Relaxed point defects in Ag5Li7Sc4Sn4O20 (C2/m)

Each is one defect in a periodic cell, named by the atoms that it adds and removes. Nearby atoms may have rearranged, and its site needn't be the most stable one. Unless it was free, the lattice is the bulk crystal's, which may come from another functional.

Pd in place of one Ag atom (Ag14Li21O60PdSc12Sn12, charge +3), loosely relaxed in r2SCAN+rVV10:
120
Lattice="8.073 -7.7915 -0.067 8.073 7.7915 -0.067 5.3285 0 11.1106" pbc="T T T"
Ag 10.751 -3.091 -0.052
Ag 13.452 -1.538 -0.077
Ag 13.464 1.516 -0.076
Ag 10.823 3.128 -0.09
Ag 8.085 4.864 -0.063
Ag 8.085 -7.757 -0.039
Ag 8.066 -4.671 -0.043
Ag 5.387 -3.129 -0.004
Ag 2.714 -1.545 -0.019
Ag 5.401 0.006 0.032
Ag 10.739 -0.048 -0.038
Ag 2.694 1.531 -0.016
Ag 5.327 3.138 -0.033
Pd 8.054 -0.411 0.694
O 8.094 1.34 1.941
O 7.999 -4.689 2.033
O 10.692 -3.051 2.036
O 13.507 -1.597 1.992
O 10.677 -0.087 2.019
O 16.133 -0.042 1.973
O 2.733 1.533 2.049
O 13.511 1.517 1.993
O 5.323 3.044 2.035
O 10.689 3.028 1.983
O 8.032 4.655 2.003
O 5.367 -3.145 2.075
O 2.748 -1.613 2.051
O 5.377 -0.038 2.078
Li 1.821 -0.049 2.923
Li 12.632 -0.032 2.944
Sc 9.858 -4.781 3.025
Sc 12.595 -3.099 3.049
Sn 15.263 1.474 3.039
Sc 7.161 2.99 3.044
Sc 12.506 2.97 3.029
Sn 4.478 -1.58 3.134
Sn 15.26 -1.575 3.055
Sn 4.458 1.501 3.145
Sn 9.84 1.486 3.077
Sc 9.857 4.717 3.068
Sc 7.075 -3.225 3.259
Sn 10.024 -1.561 3.275
Li 7.018 0.053 3.441
O 14.398 -3.181 4.12
O 8.934 -3.029 4.117
O 8.943 2.999 4.15
O 8.883 -6.102 4.241
O 11.654 -4.724 4.165
O 6.247 -1.639 4.207
O 8.995 -0.075 4.214
O 14.46 -0.037 4.23
O 11.546 1.569 4.207
O 14.328 3.02 4.19
O 11.681 4.646 4.162
O 11.705 -1.698 4.319
O 3.679 -0.039 4.296
O 6.197 1.63 4.251
O 8.893 6.078 4.252
Li 10.661 -6.347 5.518
Li 13.498 -4.804 5.475
Li 13.405 -1.354 5.548
Li 16.043 -0.033 5.547
Li 13.489 1.394 5.511
Li 10.806 3.03 5.522
Li 8.053 4.729 5.545
Li 13.312 4.728 5.533
Li 10.61 6.437 5.497
Li 8.111 -4.857 5.588
Li 10.908 -3.107 5.6
Li 7.983 -1.401 5.584
Li 10.693 0.069 5.647
Li 8.026 1.505 5.612
Li 5.169 0.018 5.699
O 17.76 0.002 6.726
O 12.606 -6.117 6.775
O 9.824 -4.717 6.831
O 7.131 -3.054 6.828
O 9.916 -1.629 6.773
O 15.249 -1.627 6.789
O 7.018 0.021 6.788
O 12.453 -0.015 6.848
O 9.928 1.64 6.802
O 15.287 1.633 6.759
O 12.492 3.106 6.791
O 9.793 4.723 6.845
O 12.599 6.164 6.761
O 12.514 -3.031 6.894
O 7.133 3.088 6.856
Sc 14.345 -3.083 7.895
Sc 8.936 -3.029 7.937
Sn 16.987 -1.528 7.913
Sn 17.002 1.536 7.914
Sc 14.323 3.082 7.87
Sc 11.618 4.789 7.928
Sc 11.63 -4.76 7.97
Sn 6.243 -1.512 7.97
Sn 11.573 -1.516 7.971
Sn 6.238 1.533 7.992
Sn 11.638 1.56 7.956
Sc 8.956 3.049 7.972
Li 19.674 0.004 8.1
Li 14.343 0.093 8.076
Li 8.913 0.019 8.171
O 16.146 3.119 8.947
O 13.467 -4.683 8.998
O 10.757 -3.083 9.025
O 16.138 -3.101 8.979
O 7.998 -1.552 9.027
O 18.739 -1.551 8.969
O 16.127 0.008 9.012
O 7.994 1.573 9.037
O 13.395 1.616 8.963
O 18.747 1.567 8.972
O 10.777 3.121 9.013
O 13.457 4.724 8.978
O 5.371 0.009 9.065
O 10.775 0.025 9.08
O 13.393 -1.53 9.152
O 13.315 -1.915 10.56
Ag 13.423 2.098 10.989

Pd in place of one Ag atom (Ag14Li21O60PdSc12Sn12, charge +2, atomic moments summing to 0.9 μB), loosely relaxed in r2SCAN+rVV10:
120
Lattice="8.073 -7.7915 -0.067 8.073 7.7915 -0.067 5.3285 0 11.1106" pbc="T T T"
Ag 10.745 -3.088 -0.07
Ag 13.459 -1.54 -0.082
Ag 13.469 1.53 -0.085
Ag 10.81 3.123 -0.082
Ag 8.084 4.806 -0.06
Ag 8.086 -7.771 -0.041
Ag 8.066 -4.693 -0.049
Ag 5.394 -3.114 -0.007
Ag 2.713 -1.543 -0.009
Ag 5.407 0.016 0.026
Ag 10.775 -0.01 -0.047
Ag 2.693 1.536 -0.014
Ag 5.333 3.131 -0.034
Pd 8.101 -0.559 0.793
O 8.004 -4.691 2.033
O 10.705 -3.065 2.013
O 13.51 -1.595 1.993
O 10.76 -0.033 2.036
O 16.131 -0.04 1.979
O 8.113 1.317 1.997
O 13.507 1.533 1.993
O 10.692 3.045 1.998
O 5.328 3.054 2.039
O 8.035 4.651 2.014
O 5.356 -3.126 2.074
O 2.737 -1.601 2.067
O 5.365 -0.022 2.093
O 2.726 1.543 2.06
Li 1.816 -0.036 2.924
Li 12.617 -0.03 2.93
Sc 9.855 -4.77 3.03
Sn 15.26 1.485 3.037
Sc 7.161 2.993 3.05
Sc 12.517 2.992 3.033
Sc 12.583 -3.082 3.054
Sn 4.476 -1.561 3.139
Sn 15.257 -1.571 3.056
Sn 4.459 1.513 3.146
Sn 9.864 1.5 3.105
Sc 9.859 4.725 3.079
Sc 7.09 -3.184 3.212
Sn 9.975 -1.538 3.169
Li 7.026 0.068 3.422
O 14.39 -3.167 4.131
O 8.941 -3.015 4.1
O 8.879 -6.097 4.244
O 11.653 -4.715 4.169
O 6.253 -1.634 4.209
O 9.028 -0.062 4.236
O 14.45 -0.028 4.229
O 11.569 1.614 4.237
O 8.946 3.013 4.165
O 14.345 3.055 4.173
O 11.684 4.666 4.171
O 11.65 -1.688 4.275
O 3.67 -0.025 4.309
O 6.197 1.642 4.26
O 8.885 6.083 4.262
Li 10.653 -6.345 5.504
Li 13.493 -4.788 5.472
Li 13.381 -1.356 5.546
Li 16.023 -0.029 5.549
Li 13.475 1.402 5.51
Li 10.809 3.041 5.526
Li 8.041 4.726 5.546
Li 13.339 4.734 5.52
Li 10.607 6.449 5.489
Li 8.09 -4.834 5.576
Li 10.869 -3.054 5.57
Li 8.01 -1.398 5.57
Li 10.681 0.026 5.621
Li 8.031 1.495 5.598
Li 5.171 0.016 5.695
O 17.756 0.004 6.711
O 12.606 -6.122 6.762
O 9.813 -4.716 6.823
O 7.132 -3.059 6.832
O 9.917 -1.632 6.793
O 15.248 -1.63 6.795
O 7.021 0.017 6.786
O 9.927 1.644 6.791
O 15.278 1.642 6.751
O 12.497 3.103 6.794
O 9.798 4.725 6.837
O 12.604 6.161 6.757
O 12.514 -3.023 6.885
O 12.458 -0.028 6.854
O 7.132 3.092 6.853
Sc 11.627 -4.76 7.948
Sc 14.341 -3.077 7.917
Sc 8.935 -3.032 7.944
Sn 16.989 -1.525 7.906
Sn 16.996 1.536 7.903
Sn 11.633 1.554 7.949
Sc 14.32 3.077 7.882
Sc 11.62 4.786 7.924
Sn 6.244 -1.515 7.971
Sn 11.582 -1.524 7.998
Sn 6.239 1.531 7.983
Sc 8.955 3.047 7.965
Li 19.675 0.005 8.097
Li 14.333 0.082 8.112
Li 8.918 0.011 8.177
O 13.459 -4.698 8.979
O 10.752 -3.101 9.02
O 16.149 -3.104 8.966
O 7.994 -1.557 9.03
O 18.743 -1.551 8.957
O 16.129 0.011 8.994
O 7.995 1.573 9.029
O 13.386 1.618 8.974
O 18.746 1.57 8.956
O 10.775 3.119 9.007
O 16.142 3.114 8.95
O 13.455 4.719 8.976
O 5.37 0.006 9.057
O 10.769 0.027 9.062
O 13.387 -1.57 9.192
O 13.324 -2.094 10.603
Ag 13.405 1.954 11.024

Pd in place of one Ag atom (Ag14Li21O60PdSc12Sn12, charge -1), loosely relaxed in r2SCAN+rVV10:
120
Lattice="8.073 -7.7915 -0.067 8.073 7.7915 -0.067 5.3285 0 11.1106" pbc="T T T"
Ag 8.075 -7.693 -0.067
Pd 8.071 -4.706 -0.067
Ag 8.073 -1.612 -0.067
Ag 10.775 -0.006 -0.086
Ag 8.074 1.526 -0.067
Ag 13.518 1.582 -0.107
Ag 10.788 3.113 -0.086
Ag 8.074 4.719 -0.067
Ag 5.499 -3.172 -0.043
Ag 2.701 -1.528 -0.019
O 8.018 -4.685 2.006
O 10.731 -3.078 2.01
O 13.496 -1.562 1.965
O 8.118 -1.537 2.028
O 5.349 0.006 2.04
O 10.731 0.005 2.002
O 16.113 -0.001 1.967
O 8.114 1.574 2.01
O 13.482 1.559 1.987
O 5.337 3.102 2.034
O 10.717 3.103 1.994
O 8.028 4.701 2.013
O 5.321 -3.091 2.052
O 2.732 -1.558 2.06
O 2.742 1.557 2.064
Li 1.799 0.009 2.942
Li 7.182 0.005 2.893
Li 12.565 0.002 2.855
Sc 9.848 -4.746 3.026
Sn 15.243 -1.527 3.032
Sn 15.245 1.543 3.022
Sc 7.168 -3.033 3.062
Sc 12.546 -3.033 3.053
Sn 4.484 -1.524 3.124
Sn 9.864 -1.525 3.087
Sn 4.484 1.536 3.123
Sn 9.863 1.537 3.075
Sc 7.163 3.046 3.093
Sc 12.551 3.044 3.053
Sc 9.855 4.761 3.073
O 14.366 -3.078 4.142
O 14.362 3.09 4.146
O 8.887 -6.122 4.226
O 11.668 -4.703 4.158
O 8.975 -3.08 4.185
O 11.581 -1.645 4.22
O 14.453 0.006 4.211
O 11.569 1.665 4.218
O 8.977 3.088 4.184
O 11.663 4.719 4.171
O 8.884 6.14 4.238
O 6.197 -1.65 4.253
O 3.69 0.005 4.303
O 9.069 0.012 4.259
O 6.193 1.662 4.257
Li 16.123 0.01 5.438
Li 10.74 -6.374 5.488
Li 8.057 -4.739 5.495
Li 13.422 -4.74 5.482
Li 10.739 -3.055 5.488
Li 8.035 -1.381 5.5
Li 13.442 -1.382 5.477
Li 5.356 0.01 5.538
Li 10.739 0.012 5.489
Li 8.045 1.386 5.517
Li 13.435 1.386 5.46
Li 10.739 3.053 5.488
Li 8.035 4.76 5.517
Li 13.443 4.76 5.46
Li 10.738 6.417 5.489
O 15.281 -1.648 6.723
O 12.41 0.013 6.718
O 17.788 0.006 6.674
O 15.284 1.664 6.72
O 12.595 6.141 6.739
O 12.592 -6.121 6.75
O 9.81 -4.701 6.818
O 7.113 -3.076 6.835
O 12.503 -3.079 6.792
O 9.899 -1.643 6.757
O 7.026 0.007 6.766
O 9.909 1.666 6.759
O 7.116 3.091 6.83
O 12.5 3.089 6.793
O 9.816 4.72 6.806
Sc 8.933 -3.033 7.923
Sc 14.312 -3.032 7.915
Sn 6.235 -1.526 7.946
Sn 11.615 -1.523 7.89
Sn 16.995 -1.523 7.853
Sn 11.615 1.537 7.901
Sn 16.995 1.539 7.854
Sc 8.928 3.045 7.924
Sc 14.316 3.048 7.884
Sc 11.623 4.762 7.904
Sc 11.63 -4.746 7.951
Li 19.679 0.01 8.035
Sn 6.234 1.544 7.954
Li 8.913 0.003 8.123
Li 14.296 0.007 8.083
O 16.159 -3.09 8.925
O 18.747 -1.557 8.917
O 13.361 -1.537 8.949
O 16.129 0.007 8.936
O 18.736 1.558 8.912
O 16.141 3.103 8.943
O 13.46 -4.685 8.97
O 10.749 -3.077 8.968
O 7.982 -1.561 9.012
O 5.365 0 9.009
O 10.747 0.007 8.975
O 7.996 1.56 8.989
O 13.364 1.575 8.966
O 10.761 3.103 8.983
O 13.451 4.701 8.964
Ag 15.977 -3.173 11.019
Ag 18.776 -1.527 10.997
Ag 10.701 -0.004 11.063
Ag 7.959 1.582 11.084
Ag 10.691 3.112 11.063

Pd in place of one Ag atom (Ag29Li42O120PdSc24Sn24, charge +1), relaxed in r2SCAN+rVV10:
240
Lattice="0 15.5829 0 -8.0195 7.7915 -11.0882 -8.1266 7.7915 11.2223" pbc="T T T"
O -7.972 14.011 -9.084
O -8.061 10.891 -9.026
O -7.982 17.134 -9.03
O -8.065 20.275 -9.017
O -8.053 23.375 -9.011
Li -6.219 7.788 -8.149
Li -8.913 15.588 -8.134
Sc -6.231 10.826 -7.955
Sn -6.225 14.051 -7.961
Sn -6.231 17.114 -7.959
Sc -6.237 20.336 -7.958
Sn -8.921 9.322 -7.936
Sc -8.93 12.538 -7.938
Sc -8.929 18.623 -7.937
Sn -8.921 21.84 -7.934
O -7.118 12.513 -6.861
O -7.213 9.453 -6.8
O -9.797 10.88 -6.832
O -9.888 13.93 -6.789
O -7.038 15.574 -6.799
O -9.899 17.234 -6.777
O -7.116 18.657 -6.85
O -9.802 20.288 -6.823
O -7.211 21.719 -6.797
O -9.72 23.376 -6.76
Li -5.359 6.416 -5.535
Li -5.354 9.164 -5.53
Li -8.051 10.826 -5.508
Li -10.734 12.55 -5.491
Li -5.353 12.548 -5.534
Li -8.048 14.206 -5.512
Li -10.738 15.585 -5.489
Li -5.359 15.582 -5.536
Li -8.05 16.959 -5.513
Li -10.738 18.617 -5.491
Li -5.357 18.617 -5.538
Li -8.05 20.34 -5.512
Li -10.739 21.999 -5.49
Li -8.052 23.373 -5.51
Li -10.737 24.749 -5.487
O -3.5 6.139 -4.267
O -6.378 7.792 -4.27
O -3.497 9.438 -4.268
O -6.192 13.929 -4.259
O -9.068 15.584 -4.252
O -3.682 15.584 -4.291
O -6.194 17.238 -4.258
O -8.888 9.445 -4.232
O -6.289 10.872 -4.21
O -8.982 12.501 -4.187
O -3.596 12.5 -4.227
O -11.575 13.929 -4.212
O -11.58 17.239 -4.205
O -8.986 18.667 -4.182
O -3.597 18.668 -4.224
O -11.682 20.293 -4.152
O -6.29 20.296 -4.204
O -8.889 21.721 -4.23
O -11.762 23.374 -4.22
O -11.675 26.456 -4.159
Sc -4.482 4.754 -3.111
Sn -7.175 9.325 -3.093
Sc -9.857 10.83 -3.066
Sc -4.476 10.829 -3.113
Sc -7.166 12.545 -3.091
Sn -9.864 14.051 -3.071
Sn -4.483 14.051 -3.115
Sn -9.864 17.115 -3.069
Sn -4.486 17.113 -3.116
Sc -7.168 18.621 -3.091
Sc -9.857 20.336 -3.066
Sn -7.176 21.844 -3.092
Sc -12.546 12.545 -3.046
Sc -12.545 18.621 -3.043
Sn -12.556 21.845 -3.045
Sn -12.554 24.908 -3.045
Li -4.492 7.793 -2.918
Li -12.564 15.584 -2.851
Li -7.183 15.583 -2.9
Li -9.874 23.375 -2.873
O -2.641 4.7 -2.041
O -5.424 6.229 -2.027
O -8.04 7.792 -2.014
O -2.648 7.788 -2.041
O -5.425 9.356 -2.03
O -8.029 10.889 -2.012
O -2.644 10.884 -2.048
O -10.72 12.487 -1.989
O -5.336 12.485 -2.035
O -13.497 14.018 -1.959
O -8.115 14.018 -2.009
O -2.733 14.018 -2.05
O -10.731 15.583 -1.994
O -5.348 15.583 -2.038
O -8.116 17.149 -2.007
O -13.502 17.154 -1.95
O -2.735 17.15 -2.047
O -10.721 18.68 -1.986
O -5.336 18.68 -2.034
O -13.417 20.284 -1.951
O -8.029 20.279 -2.011
O -10.813 21.808 -1.976
O -13.431 23.374 -1.966
O -10.809 24.938 -1.98
O -13.411 26.468 -1.959
Ag -0.001 0.009 -0.001
Ag 0 3.179 -0.001
Ag -2.624 4.725 0.023
Ag -5.374 6.249 0.039
Ag -2.632 7.763 0.029
Ag 0 9.243 -0.002
Ag -5.378 9.33 0.041
Ag -2.689 10.893 0.021
Ag -5.387 12.477 0.043
Ag -0.001 12.47 -0.002
Ag -2.694 14.039 0.02
Ag -5.387 15.582 0.044
Ag -2.691 17.135 0.018
Ag -5.381 18.69 0.042
Ag -8.074 7.795 0.066
Ag -8.073 10.9 0.066
Ag -10.759 12.476 0.089
Ag -13.453 14.039 0.111
Ag -8.073 14.041 0.065
Ag -10.759 15.581 0.088
Ag -13.455 17.135 0.115
Ag -8.073 17.121 0.066
Ag -10.764 18.689 0.09
Ag -13.522 20.307 0.109
Ag -8.073 20.267 0.066
Ag -10.772 21.832 0.091
Ag -13.516 23.346 0.102
Ag -10.769 24.912 0.091
Ag -13.457 26.476 0.11
O -2.729 4.7 2.082
O -5.332 6.224 2.106
O -2.715 7.79 2.098
O -5.338 9.354 2.112
O -8.118 10.888 2.144
O -2.736 10.884 2.09
O -5.427 12.486 2.12
O -8.031 14.017 2.139
O -2.649 14.017 2.09
O -5.415 15.583 2.125
O -8.031 17.147 2.139
O -2.645 17.152 2.083
O -5.425 18.679 2.118
O -8.117 20.278 2.142
O -8.107 23.375 2.146
O -10.81 12.484 2.166
O -13.413 14.017 2.18
O -10.799 15.582 2.169
O -13.412 17.149 2.18
O -10.81 18.678 2.165
O -13.506 20.282 2.172
O -10.722 21.81 2.158
O -13.499 23.371 2.173
O -10.722 24.938 2.162
O -13.503 26.466 2.18
Li -6.273 7.791 3.004
Li -8.964 15.582 3.031
Li -3.583 15.582 2.983
Li -11.655 23.375 3.049
Sn -3.59 6.261 3.176
Sn -8.972 9.324 3.225
Sn -3.592 9.324 3.177
Sc -6.29 10.829 3.198
Sc -8.98 12.545 3.222
Sc -3.601 12.544 3.177
Sn -11.664 14.05 3.246
Sn -6.283 14.051 3.202
Sn -11.661 17.112 3.248
Sn -6.282 17.114 3.201
Sc -8.979 18.62 3.222
Sc -3.602 18.62 3.175
Sc -11.665 20.335 3.242
Sc -6.289 20.336 3.197
Sn -8.97 21.843 3.223
Sc -11.67 26.412 3.245
O -4.464 4.709 4.283
O -9.858 10.871 4.341
O -4.472 10.872 4.29
O -7.165 12.501 4.319
O -4.571 13.928 4.343
O -4.568 17.238 4.338
O -7.161 18.666 4.314
O -9.856 20.295 4.335
O -4.384 7.79 4.351
O -7.259 9.445 4.365
O -12.551 12.499 4.359
O -9.954 13.928 4.39
O -12.465 15.583 4.423
O -7.078 15.583 4.383
O -9.953 17.237 4.39
O -12.55 18.667 4.355
O -12.646 21.72 4.397
O -7.256 21.721 4.36
O -9.768 23.374 4.402
O -12.65 25.02 4.4
Li -5.408 6.417 5.621
Li -8.095 7.79 5.642
Li -5.409 9.166 5.619
Li -8.096 10.827 5.641
Li -5.413 12.551 5.623
Li -8.1 14.205 5.641
Li -5.407 15.585 5.619
Li -8.097 16.96 5.643
Li -5.409 18.616 5.623
Li -8.096 20.34 5.643
Li -10.794 12.549 5.665
Li -10.788 15.582 5.667
Li -10.789 18.617 5.669
Li -10.788 21.999 5.666
Li -10.792 24.747 5.662
O -6.427 7.795 6.892
O -8.935 9.454 6.933
O -6.259 13.934 6.92
O -9.106 15.575 6.931
O -6.249 17.233 6.911
O -8.935 21.721 6.927
O -6.35 10.881 6.964
O -9.028 12.514 6.992
O -9.031 18.658 6.98
O -6.344 20.289 6.955
Sn -7.226 9.323 8.068
Sc -9.916 10.827 8.087
Sc -7.217 12.54 8.07
Sn -9.921 14.052 8.092
Sn -9.916 17.115 8.091
Sc -7.217 18.624 8.069
Sc -9.91 20.337 8.089
Sn -7.226 21.841 8.066
Li -7.23 15.588 8.243
Li -9.927 23.372 8.281
O -8.094 7.793 9.143
O -8.082 20.276 9.149
O -8.086 10.893 9.159
O -8.174 14.012 9.215
O -8.165 17.135 9.161
Pd -8.126 14.009 11.22

Pd in place of one Ag atom (Ag29Li42O120PdSc24Sn24, atomic moments summing to 0.9 μB), loosely relaxed in r2SCAN+rVV10:
240
Lattice="0 15.5829 0 -8.0195 7.7915 -11.0882 -8.1266 7.7915 11.2223" pbc="T T T"
O -8.063 10.89 -9.012
O -7.975 14.014 -9.039
O -7.979 17.141 -9.017
O -8.063 20.275 -9.014
O -8.054 23.377 -9.009
Li -6.22 7.792 -8.149
Li -8.911 15.583 -8.14
Sn -6.232 14.049 -7.954
Sn -6.23 17.112 -7.951
Sc -6.236 20.334 -7.955
Sn -8.921 9.325 -7.929
Sc -6.237 10.833 -7.949
Sc -8.928 12.546 -7.939
Sc -8.927 18.62 -7.932
Sn -8.919 21.841 -7.932
O -7.209 9.446 -6.791
O -9.802 10.871 -6.819
O -7.115 12.507 -6.841
O -9.895 13.928 -6.771
O -7.03 15.579 -6.777
O -9.9 17.239 -6.767
O -7.112 18.662 -6.84
O -9.802 20.292 -6.818
O -7.208 21.719 -6.794
O -9.716 23.373 -6.755
Li -5.355 6.416 -5.534
Li -8.046 7.791 -5.512
Li -5.355 9.166 -5.533
Li -8.048 10.826 -5.512
Li -10.734 12.55 -5.49
Li -5.356 12.552 -5.534
Li -8.049 14.207 -5.51
Li -10.736 15.583 -5.488
Li -5.356 15.581 -5.534
Li -8.047 16.957 -5.511
Li -10.737 18.617 -5.487
Li -5.355 18.615 -5.534
Li -8.046 20.342 -5.512
Li -10.737 21.999 -5.49
Li -10.736 24.749 -5.49
O -3.501 6.138 -4.275
O -6.376 7.792 -4.269
O -3.501 9.444 -4.275
O -6.193 13.929 -4.252
O -3.684 15.584 -4.292
O -6.193 17.237 -4.253
O -8.884 9.445 -4.23
O -6.289 10.873 -4.205
O -8.981 12.501 -4.18
O -3.598 12.502 -4.227
O -11.575 13.928 -4.209
O -9.068 15.584 -4.245
O -11.576 17.239 -4.207
O -8.981 18.666 -4.182
O -3.598 18.666 -4.229
O -11.674 20.295 -4.161
O -6.289 20.294 -4.205
O -8.884 21.721 -4.231
O -11.758 23.375 -4.226
O -11.673 26.454 -4.16
Sc -4.474 4.753 -3.113
Sn -7.173 9.324 -3.092
Sc -9.857 10.829 -3.068
Sc -4.474 10.83 -3.113
Sc -7.166 12.544 -3.09
Sn -9.864 14.05 -3.07
Sn -4.481 14.051 -3.115
Sn -9.864 17.117 -3.069
Sn -4.48 17.116 -3.115
Sc -7.165 18.622 -3.09
Sc -9.858 20.336 -3.068
Sn -12.555 21.843 -3.052
Sn -7.172 21.842 -3.092
Sc -12.548 12.543 -3.047
Sc -12.549 18.623 -3.047
Sn -12.554 24.905 -3.048
Li -4.489 7.791 -2.917
Li -7.181 15.583 -2.895
Li -9.873 23.374 -2.873
Li -12.564 15.584 -2.85
O -2.644 4.696 -2.054
O -2.653 7.79 -2.059
O -2.644 10.885 -2.053
O -2.732 14.018 -2.051
O -2.73 17.151 -2.051
O -5.422 6.227 -2.028
O -8.039 7.791 -2.014
O -5.423 9.356 -2.03
O -8.029 10.887 -2.009
O -10.721 12.486 -1.988
O -5.336 12.487 -2.033
O -13.498 14.018 -1.962
O -8.115 14.018 -2.006
O -10.729 15.583 -1.992
O -5.346 15.584 -2.037
O -13.498 17.15 -1.957
O -8.115 17.149 -2.006
O -10.722 18.681 -1.988
O -5.336 18.679 -2.032
O -13.41 20.28 -1.965
O -8.029 20.279 -2.01
O -10.809 21.811 -1.983
O -13.422 23.372 -1.974
O -10.808 24.938 -1.982
O -13.411 26.468 -1.964
Ag 0 0.009 -0.001
Ag 0 3.171 0
Ag -2.635 4.716 0.023
Ag -5.377 6.25 0.043
Ag -2.636 7.766 0.024
Ag -5.377 9.33 0.042
Ag 0 9.261 -0.002
Ag -2.687 10.892 0.022
Ag -5.383 12.477 0.043
Ag 0 12.471 -0.001
Ag -2.69 14.041 0.021
Ag -5.383 15.583 0.044
Ag -2.69 17.128 0.02
Ag -5.375 18.692 0.044
Ag -8.073 7.792 0.066
Ag -8.073 10.896 0.067
Ag -10.763 12.477 0.088
Ag -13.455 14.042 0.11
Ag -8.073 14.041 0.066
Ag -10.762 15.583 0.088
Ag -13.457 17.129 0.114
Ag -8.073 17.124 0.066
Ag -10.772 18.692 0.089
Ag -13.51 20.299 0.109
Ag -8.073 20.268 0.066
Ag -10.768 21.832 0.089
Ag -13.51 23.348 0.106
Ag -10.769 24.913 0.091
Ag -13.459 26.475 0.111
O -2.736 4.696 2.096
O -5.335 6.227 2.115
O -2.723 7.79 2.103
O -5.337 9.355 2.115
O -8.116 10.886 2.143
O -2.735 10.885 2.096
O -5.425 12.486 2.119
O -8.031 14.018 2.138
O -2.648 14.017 2.093
O -5.416 15.583 2.125
O -8.031 17.148 2.139
O -2.648 17.149 2.091
O -5.424 18.68 2.121
O -8.116 20.279 2.142
O -8.107 23.374 2.147
O -10.81 12.486 2.164
O -13.414 14.017 2.183
O -10.799 15.583 2.169
O -13.416 17.151 2.184
O -10.81 18.679 2.165
O -13.502 20.279 2.185
O -10.724 21.809 2.16
O -13.492 23.372 2.189
O -10.723 24.939 2.163
O -13.503 26.466 2.186
Li -6.272 7.791 3.005
Li -8.965 15.583 3.027
Li -3.582 15.583 2.982
Li -11.658 23.374 3.049
Sn -3.589 6.259 3.185
Sn -8.973 9.323 3.225
Sn -3.59 9.322 3.182
Sc -6.288 10.829 3.201
Sc -8.98 12.543 3.222
Sc -3.598 12.543 3.179
Sn -6.282 14.05 3.201
Sn -11.665 14.05 3.247
Sn -11.665 17.115 3.247
Sn -6.282 17.116 3.202
Sc -8.981 18.622 3.222
Sc -3.596 18.623 3.18
Sc -11.673 20.336 3.245
Sc -6.288 20.336 3.201
Sn -8.974 21.842 3.224
Sc -11.672 26.413 3.246
O -4.473 4.71 4.295
O -9.856 10.872 4.338
O -4.473 10.872 4.294
O -7.165 12.5 4.313
O -4.571 13.928 4.341
O -4.57 17.238 4.34
O -7.165 18.665 4.314
O -9.857 20.294 4.337
O -4.388 7.79 4.358
O -7.261 9.445 4.364
O -12.549 12.501 4.359
O -9.953 13.929 4.383
O -12.461 15.583 4.424
O -7.078 15.583 4.378
O -9.953 17.237 4.386
O -12.547 18.665 4.361
O -12.645 21.72 4.406
O -7.262 21.72 4.362
O -9.77 23.374 4.401
O -12.645 25.026 4.408
Li -5.41 6.416 5.622
Li -8.1 7.791 5.644
Li -5.408 9.166 5.622
Li -8.098 10.826 5.644
Li -5.413 12.551 5.623
Li -8.099 14.206 5.642
Li -5.409 15.583 5.62
Li -8.099 16.958 5.642
Li -5.409 18.616 5.621
Li -8.1 20.342 5.643
Li -10.79 12.552 5.666
Li -10.788 15.581 5.667
Li -10.79 18.615 5.666
Li -10.792 21.999 5.666
Li -10.79 24.749 5.666
O -6.43 7.791 6.887
O -8.937 9.447 6.924
O -6.251 13.931 6.905
O -9.115 15.58 6.91
O -6.247 17.238 6.901
O -8.937 21.72 6.925
O -6.343 10.872 6.951
O -9.031 12.507 6.974
O -9.034 18.663 6.972
O -6.345 20.293 6.95
Sn -7.225 9.325 8.061
Sc -9.909 10.833 8.082
Sc -7.219 12.544 8.071
Sn -9.916 14.049 8.085
Sn -9.916 17.114 8.083
Sc -7.219 18.622 8.065
Sc -9.91 20.335 8.087
Sn -7.227 21.842 8.064
Li -7.233 15.583 8.253
Li -9.925 23.375 8.282
O -8.091 7.794 9.142
O -8.083 10.889 9.145
O -8.167 17.145 9.147
O -8.083 20.277 9.146
O -8.172 14.013 9.169
Pd -8.126 14.011 11.221
